Relaxed structures: R-3m RbTmS2(0001) on R-3c Al2O3(0001)

4 cells of RbTmS2(0001) on 3 of Al2O3(0001), with [11-20] along [10-10]; the film is strained by +3.3% and +3.3% in the plane and −2.7% along its normal. The learned potential PET-MAD placed the film on the substrate, for up to three pairs of terminations. DFT then relaxed up to 6 Å on each side of the interface, with the rest of the substrate held and the rest of the film rigid, and the same atoms of each slab alone.

The interface (48 Al, 72 O, 12 Rb, 24 S and 12 Tm atoms), relaxed in r2SCAN+rVV10:
168
Lattice="0 8.2256 0 -7.1236 -4.1128 0 0 0 53.76" pbc="T T F"
Al -2.374 -1.37 7.159
Al -4.748 2.742 7.159
Al 0.001 2.742 7.159
O -6.32 -2.845 7.352
O -4.053 -1.332 7.351
O -6.249 0.062 7.351
O -1.5 0.062 7.351
O -3.945 1.268 7.352
O -6.427 2.781 7.351
O -1.678 2.781 7.351
O -3.874 4.175 7.351
O -1.571 5.381 7.352
Al -2.374 1.37 8.234
Al -4.749 5.483 8.234
Al 0 5.483 8.234
Al -4.749 0 8.498
Al 0 0 8.498
Al -2.374 4.112 8.498
O -5.489 -1.463 9.498
O -3.112 0.089 9.498
O -5.646 1.371 9.499
O -0.896 1.371 9.499
O -3.115 2.649 9.498
O -5.486 4.202 9.498
O -0.737 4.202 9.498
O -3.271 5.484 9.499
O -0.74 6.762 9.498
Al -4.749 2.741 10.373
Al 0 2.741 10.373
Al -2.374 6.854 10.373
Al -4.749 -2.742 10.83
Al -2.375 1.371 10.83
Al 0 5.484 10.83
O -6.396 -2.631 11.675
O -3.829 -1.371 11.675
O -6.396 -0.111 11.675
O -1.647 -0.111 11.675
O -4.022 1.482 11.675
O -6.203 2.742 11.675
O -1.454 2.742 11.675
O -4.022 4.001 11.675
O -1.647 5.595 11.675
Al -4.749 0 12.513
Al 0 0 12.513
Al -2.374 4.113 12.513
Al -2.374 -1.371 12.996
Al -4.749 2.742 12.996
Al 0 2.742 12.996
O -5.476 -1.259 13.834
O -3.295 0 13.834
O -5.476 1.26 13.834
O -0.727 1.259 13.834
O -3.102 2.853 13.834
O -5.669 4.113 13.834
O -0.92 4.113 13.834
O -3.102 5.372 13.834
O -0.727 6.966 13.834
Al -4.749 -2.742 14.672
Al -2.374 1.371 14.672
Al 0 5.484 14.672
Al -4.749 0 15.155
Al 0 0 15.155
Al -2.374 4.113 15.155
O -6.203 -2.742 15.993
O -4.022 -1.482 15.993
O -6.396 0.111 15.993
O -1.647 0.111 15.993
O -3.829 1.371 15.993
O -6.396 2.63 15.993
O -1.647 2.631 15.993
O -4.022 4.224 15.993
O -1.454 5.484 15.993
Al -2.374 -1.371 16.831
Al -4.749 2.742 16.831
Al 0 2.742 16.831
Al -4.749 -2.742 17.313
Al -2.374 1.371 17.313
Al 0 5.484 17.313
O -5.669 -1.371 18.151
O -3.102 -0.111 18.151
O -5.476 1.482 18.151
O -0.727 1.482 18.151
O -3.295 2.742 18.151
O -5.476 4.001 18.151
O -0.727 4.001 18.151
O -3.102 5.595 18.151
O -0.92 6.855 18.151
Al -4.718 0.002 19.02
Al -2.389 4.141 19.02
Al -0.018 8.197 19.007
Al -7.122 -1.371 19.332
Al -2.38 -1.37 19.483
Al -4.741 2.742 19.507
O -4.016 -1.273 20.342
O -1.475 -0.006 20.33
O -4.014 1.244 20.321
O -6.408 2.856 20.317
O -3.818 4.127 20.323
O -1.639 5.396 20.328
O -6.397 -2.752 20.384
O -6.282 -0.051 20.379
O -1.551 2.807 20.38
Al -2.406 1.353 21.403
Al -4.721 5.476 21.4
Al -0.001 5.524 21.364
Al -7.106 4.078 21.621
Al -4.741 0.028 21.655
Al -2.412 4.113 21.655
Al -0.018 2.739 21.844
O -0.855 1.323 22.414
O -0.788 4.198 22.398
O -5.505 -1.401 22.457
O -3.183 0.089 22.535
O -5.579 1.396 22.464
O -3.115 2.699 22.478
O -5.511 4.144 22.462
O -3.242 5.437 22.535
O -0.705 6.821 22.558
Al -2.381 -1.365 22.808
Al -4.699 2.751 23.21
Rb -6.636 -3.046 24.691
Rb -6.74 0.47 24.689
S -4.877 2.791 25.731
S -1.77 0.772 26.683
S -1.806 4.94 26.695
S -5.332 -1.264 26.755
Tm -4.125 0.818 27.828
Tm -4.124 4.911 27.885
Tm -0.632 2.852 28.045
Tm -0.819 6.965 28.072
S -6.509 -3.398 29.333
S -6.503 0.879 29.318
S -3.058 2.847 29.343
S -3.053 -1.257 29.405
Rb -5.381 -1.262 31.674
Rb -1.82 0.794 31.674
Rb -5.381 2.851 31.674
Rb -1.82 4.907 31.674
S -4.195 0.794 33.976
S -0.633 2.851 33.976
S -4.195 4.907 33.976
S -0.633 6.963 33.976
Tm -6.568 -3.318 35.374
Tm -3.007 -1.262 35.374
Tm -6.568 0.794 35.374
Tm -3.007 2.851 35.374
S -5.382 -1.263 36.772
S -1.82 0.794 36.772
S -5.382 2.85 36.772
S -1.82 4.907 36.772
Rb -4.194 0.794 39.074
Rb -0.632 2.851 39.074
Rb -4.194 4.907 39.074
Rb -0.632 6.963 39.074
S -6.588 -3.319 41.367
S -2.992 -1.262 41.366
S -6.588 0.794 41.367
S -2.992 2.85 41.366
Tm -5.36 -1.266 42.797
Tm -5.36 2.847 42.797
Tm -1.844 0.789 42.851
Tm -1.844 4.902 42.851
S -4.205 0.793 44.25
S -0.618 2.848 44.279
S -4.205 4.906 44.25
S -0.618 6.961 44.279
Rb -6.547 -3.323 46.304
Rb -6.547 0.79 46.304

The strained slab of R-3m RbTmS2(0001) alone (12 Rb, 24 S and 12 Tm atoms), relaxed in r2SCAN+rVV10:
48
Lattice="0 8.2256 0 -7.1236 -4.1128 0 0 0 35.84" pbc="T T F"
Rb -6.615 -3.354 7.1
Rb -6.615 0.759 7.1
S -5.413 -1.297 9.078
S -1.834 0.76 9.106
S -5.413 2.816 9.078
S -1.834 4.873 9.106
Tm -4.187 0.758 10.47
Tm -0.682 2.815 10.516
Tm -4.187 4.871 10.47
Tm -0.682 6.928 10.516
S -6.575 -3.354 11.896
S -3.047 -1.299 11.895
S -6.575 0.758 11.896
S -3.047 2.814 11.895
Rb -5.404 -1.297 14.22
Rb -1.842 0.759 14.22
Rb -5.404 2.816 14.22
Rb -1.842 4.872 14.22
S -4.217 0.759 16.522
S -0.655 2.816 16.522
S -4.217 4.872 16.522
S -0.655 6.928 16.522
Tm -6.59 -3.353 17.92
Tm -3.029 -1.297 17.92
Tm -6.59 0.76 17.92
Tm -3.029 2.816 17.92
S -5.404 -1.298 19.317
S -1.842 0.759 19.317
S -5.404 2.815 19.317
S -1.842 4.872 19.317
Rb -4.216 0.759 21.62
Rb -0.654 2.816 21.62
Rb -4.216 4.872 21.62
Rb -0.654 6.929 21.62
S -6.61 -3.354 23.913
S -3.014 -1.297 23.912
S -6.61 0.759 23.913
S -3.014 2.815 23.912
Tm -5.382 -1.301 25.343
Tm -5.382 2.812 25.343
Tm -1.866 0.754 25.396
Tm -1.866 4.867 25.396
S -4.227 0.758 26.796
S -0.641 2.813 26.825
S -4.227 4.871 26.796
S -0.641 6.926 26.825
Rb -6.569 -3.358 28.85
Rb -6.569 0.755 28.85
